Relaxed structures: PdAuSb2

Films of PdAuSb2 with (10-10) faces were cut to different thicknesses. Each has the bulk's composition, and bare surfaces. The in-plane lattice was held at the bulk's, and all atoms relaxed.

PdAuSb2 (P-3m1), relaxed in PBEsol (Quantum ESPRESSO):
{"group": "P-3m1", "cell": {"a": 4.258, "c": 5.529}, "sites": [["Au", "1b", 0, 0, 0.5], ["Pd", "1a", 0, 0, 0], ["Sb", "2d", "1/3", "2/3", 0.2263]]}

PdAuSb2 (P-3m1), relaxed in LDA+SOC (our DFT code):
{"group": "P-3m1", "cell": {"a": 4.219, "c": 5.473}, "sites": [["Au", "1b", 0, 0, 0.5], ["Pd", "1a", 0, 0, 0], ["Sb", "2d", "1/3", "2/3", 0.2289]]}

PdAuSb2 (P-3m1), relaxed in r2SCAN+SOC (our DFT code):
{"group": "P-3m1", "cell": {"a": 4.28, "c": 5.577}, "sites": [["Au", "1b", 0, 0, 0.5], ["Pd", "1a", 0, 0, 0], ["Sb", "2d", "1/3", "2/3", 0.2259]]}

The (10-10) surface of PdAuSb2 (P-3m1), 3.7 Å film, relaxed in r2SCAN (our DFT code):
4
Lattice="4.2867 0 0 0 5.5847 0 0 0 15.4579" pbc="T T F"
Sb 0 1.294 6.747
Pd 2.143 0 7.729
Au 2.143 2.792 7.729
Sb 0 4.29 8.711

The (10-10) surface of PdAuSb2 (P-3m1), 3.7 Å film, relaxed in PBEsol (Quantum ESPRESSO):
4
Lattice="4.2583 0 0 0 5.5293 0 0 0 15.4579" pbc="T T F"
Sb 0 1.286 6.742
Pd 2.129 0 7.729
Au 2.129 2.765 7.729
Sb 0 4.243 8.716

The (10-10) surface of PdAuSb2 (P-3m1), 3.7 Å film, relaxed in LDA+SOC (our DFT code):
4
Lattice="4.2191 0 0 0 5.4729 0 0 0 15.4579" pbc="T T F"
Sb 0 1.283 6.752
Pd 2.11 0 7.729
Au 2.11 2.736 7.729
Sb 0 4.19 8.706

The (10-10) surface of PdAuSb2 (P-3m1), 3.7 Å film, relaxed in r2SCAN+SOC (our DFT code):
4
Lattice="4.28 0 0 0 5.5768 0 0 0 15.4579" pbc="T T F"
Sb 0 1.306 6.747
Pd 2.14 0 7.729
Au 2.14 2.788 7.729
Sb 0 4.271 8.711

The (10-10) surface of PdAuSb2 (P-3m1), 7.4 Å film, relaxed in r2SCAN (our DFT code):
8
Lattice="4.2867 0 0 0 5.5847 0 0 0 19.1447" pbc="T T F"
Sb 0 1.452 6.637
Au 2.143 3.003 7.625
Pd 2.143 0.261 7.885
Sb 0 4.433 8.614
Sb 2.143 1.152 10.53
Pd 0 5.324 11.259
Au 0 2.582 11.52
Sb 2.143 4.133 12.508

The (10-10) surface of PdAuSb2 (P-3m1), 7.4 Å film, relaxed in PBEsol (Quantum ESPRESSO):
8
Lattice="4.2583 0 0 0 5.5293 0 0 0 19.1447" pbc="T T F"
Sb 0 1.326 6.675
Au 2.129 2.833 7.727
Pd 2.129 0.103 7.859
Sb 0 4.271 8.745
Sb 2.129 1.258 10.399
Pd 0 5.426 11.285
Au 0 2.696 11.418
Sb 2.129 4.204 12.47

The (10-10) surface of PdAuSb2 (P-3m1), 7.4 Å film, relaxed in LDA+SOC (our DFT code):
8
Lattice="4.2191 0 0 0 5.4729 0 0 0 19.1447" pbc="T T F"
Sb 0 1.327 6.69
Au 2.11 2.795 7.757
Pd 2.11 0.093 7.871
Sb 0 4.218 8.763
Sb 2.11 1.255 10.382
Pd 0 5.38 11.274
Au 0 2.678 11.387
Sb 2.11 4.146 12.455

The (10-10) surface of PdAuSb2 (P-3m1), 7.4 Å film, relaxed in r2SCAN+SOC (our DFT code):
8
Lattice="4.28 0 0 0 5.5768 0 0 0 19.1447" pbc="T T F"
Sb 0 1.439 6.635
Au 2.14 2.958 7.653
Pd 2.14 0.216 7.872
Sb 0 4.386 8.644
Sb 2.14 1.191 10.501
Pd 0 5.361 11.273
Au 0 2.619 11.492
Sb 2.14 4.138 12.51

The (10-10) surface of PdAuSb2 (P-3m1), 11.1 Å film, relaxed in r2SCAN (our DFT code):
12
Lattice="4.2867 0 0 0 5.5847 0 0 0 22.8315" pbc="T T F"
Sb 0 1.444 6.651
Au 2.143 3.026 7.643
Pd 2.143 0.263 7.834
Sb 0 4.475 8.724
Sb 2.143 1.331 10.325
Pd 0 0 11.416
Au 0 2.792 11.416
Sb 2.143 4.254 12.506
Sb 0 1.11 14.108
Pd 2.143 5.321 14.997
Au 2.143 2.558 15.189
Sb 0 4.141 16.181

The (10-10) surface of PdAuSb2 (P-3m1), 11.1 Å film, relaxed in PBEsol (Quantum ESPRESSO):
12
Lattice="4.2583 0 0 0 5.5293 0 0 0 22.8315" pbc="T T F"
Sb 0 1.369 6.703
Au 2.129 2.906 7.717
Pd 2.129 0.158 7.848
Sb 0 4.346 8.816
Sb 2.129 1.313 10.296
Pd 0 0 11.416
Au 0 2.765 11.416
Sb 2.129 4.217 12.535
Sb 0 1.183 14.015
Pd 2.129 5.371 14.984
Au 2.129 2.623 15.114
Sb 0 4.16 16.129

The (10-10) surface of PdAuSb2 (P-3m1), 11.1 Å film, relaxed in LDA+SOC (our DFT code):
12
Lattice="4.2191 0 0 0 5.4729 0 0 0 22.8315" pbc="T T F"
Sb 0 1.365 6.733
Au 2.11 2.857 7.771
Pd 2.11 0.136 7.876
Sb 0 4.278 8.848
Sb 2.11 1.304 10.3
Pd 0 0 11.416
Au 0 2.736 11.416
Sb 2.11 4.169 12.531
Sb 0 1.194 13.983
Pd 2.11 5.337 14.955
Au 2.11 2.616 15.06
Sb 0 4.108 16.098

The (10-10) surface of PdAuSb2 (P-3m1), 11.1 Å film, relaxed in r2SCAN+SOC (our DFT code):
12
Lattice="4.28 0 0 0 5.5768 0 0 0 22.8315" pbc="T T F"
Sb 0 1.447 6.651
Au 2.14 2.99 7.673
Pd 2.14 0.23 7.835
Sb 0 4.43 8.74
Sb 2.14 1.337 10.319
Pd 0 0 11.416
Au 0 2.788 11.416
Sb 2.14 4.239 12.513
Sb 0 1.147 14.092
Pd 2.14 5.347 14.997
Au 2.14 2.587 15.159
Sb 0 4.129 16.18

The (10-10) surface of PdAuSb2 (P-3m1), 14.7 Å film, relaxed in r2SCAN (our DFT code):
16
Lattice="4.2867 0 0 0 5.5847 0 0 0 26.5183" pbc="T T F"
Sb 0 1.566 6.661
Au 2.143 3.112 7.731
Pd 2.143 0.352 7.818
Sb 0 4.6 8.752
Sb 2.143 1.456 10.302
Pd 0 0.094 11.375
Au 0 2.898 11.449
Sb 2.143 4.387 12.568
Sb 0 1.197 13.95
Au 2.143 2.687 15.07
Pd 2.143 5.49 15.143
Sb 0 4.129 16.216
Sb 2.143 0.984 17.766
Pd 0 5.233 18.7
Au 0 2.472 18.787
Sb 2.143 4.019 19.857

The (10-10) surface of PdAuSb2 (P-3m1), 14.7 Å film, relaxed in PBEsol (Quantum ESPRESSO):
16
Lattice="4.2583 0 0 0 5.5293 0 0 0 26.5183" pbc="T T F"
Sb 0 1.436 6.704
Pd 2.129 0.206 7.838
Au 2.129 2.953 7.771
Sb 0 4.419 8.833
Sb 2.129 1.378 10.287
Pd 0 0.055 11.393
Au 0 2.829 11.434
Sb 2.129 4.306 12.6
Sb 0 1.224 13.919
Au 2.129 2.7 15.084
Pd 2.129 5.475 15.125
Sb 0 4.152 16.231
Sb 2.129 1.11 17.685
Au 0 2.576 18.747
Pd 0 5.323 18.68
Sb 2.129 4.093 19.815

The (10-10) surface of PdAuSb2 (P-3m1), 14.7 Å film, relaxed in LDA+SOC (our DFT code):
16
Lattice="4.2191 0 0 0 5.4729 0 0 0 26.5183" pbc="T T F"
Sb 0 1.425 6.754
Au 2.11 2.905 7.83
Pd 2.11 0.184 7.885
Sb 0 4.349 8.879
Sb 2.11 1.362 10.31
Pd 0 0.051 11.412
Au 0 2.797 11.446
Sb 2.11 4.246 12.606
Sb 0 1.227 13.912
Au 2.11 2.676 15.073
Pd 2.11 5.422 15.106
Sb 0 4.11 16.209
Sb 2.11 1.124 17.639
Pd 0 5.289 18.633
Au 0 2.568 18.688
Sb 2.11 4.048 19.765

The (10-10) surface of PdAuSb2 (P-3m1), 14.7 Å film, relaxed in r2SCAN+SOC (our DFT code):
16
Lattice="4.28 0 0 0 5.5768 0 0 0 26.5183" pbc="T T F"
Sb 0 1.564 6.659
Au 2.14 3.081 7.745
Pd 2.14 0.322 7.816
Sb 0 4.561 8.759
Sb 2.14 1.453 10.296
Pd 0 0.089 11.375
Au 0 2.887 11.447
Sb 2.14 4.364 12.573
Sb 0 1.213 13.946
Au 2.14 2.689 15.071
Pd 2.14 5.488 15.143
Sb 0 4.124 16.222
Sb 2.14 1.016 17.759
Pd 0 5.255 18.702
Au 0 2.496 18.773
Sb 2.14 4.013 19.859
